Ag4RhCu (I422)

This crystal was built from Mg4RhCu (I422; itself a constructed crystal) by replacing Mg by Ag.

Structure relaxed by PBEsol in our DFT code. Relaxed separately: the hybrid HSE06 (our DFT code), the machine-learned potential MACE-MPA-0 and r2SCAN (our DFT code).

Computing times, on virtual CPUs of a shared Intel Xeon server
Method | k-points | One run
PBEsol (our DFT code) | 9×9×9 | 70 s on 1 CPU
MS-B86bl (VASP) | 9×9×9 | not given
r2SCAN (our DFT code) | 9×9×9 | 77 s on 1 CPU
HSE06 (our DFT code) | 9×9×9 | 65 s on 12 CPUs
MACE-MPA-0 | n/a | under 1 s on 1 CPU
One run is the wall time to compute the 6-atom cell from scratch, at fixed geometry with those k-points, plus any analysis of its bands, orbitals and charges, which differs between methods.

A machine-learned potential finds that this structure, once disturbed, distorts and gains at least 86 meV per atom. HSE06 tends to make a metal's bands too wide and its moments too large, so a GGA is often nearer to measurement. The density of states is a broadened average over interpolated bands, and can be 20% or more from the value at the Fermi level itself.

The crystal is tetragonal (I422). Its primitive cell in JSON:
{"lattice_angstrom": [[0.0, 2.4473, -4.4489], [0.0, 2.4473, 4.4489], [4.4489, -2.4473, 0.0]], "species": ["Ag", "Ag", "Ag", "Ag", "Cu", "Rh"], "fractional": [[0.9046, 0.4046, 0.8092], [0.4046, 0.5954, 0.5], [0.5954, 0.0954, 0.1908], [0.0954, 0.9046, 0.5], [0.5, 0.5, 0.0], [0.0, 0.0, 0.0]]}

Property | PBEsol | HSE06 | MACE-MPA-0 | r2SCAN
Formation energy (eV/atom) | 0.281 | 0.236 | 0.238 | 0.249
Volume per atom (Å³) | 16.15 | 17.00 | 17.29 | 16.64
Density of states at E_F (states/eV per atom) | 0.48 | 0.27 | n/a | 0.40
Highest phonon at Γ (cm⁻¹) | 298 | n/a | 256 | 283

It has no band gap in PBEsol. It has none in HSE06 either.

At 0 K, PBEsol finds it unstable against strain. In PBEsol it is unstable against its elements.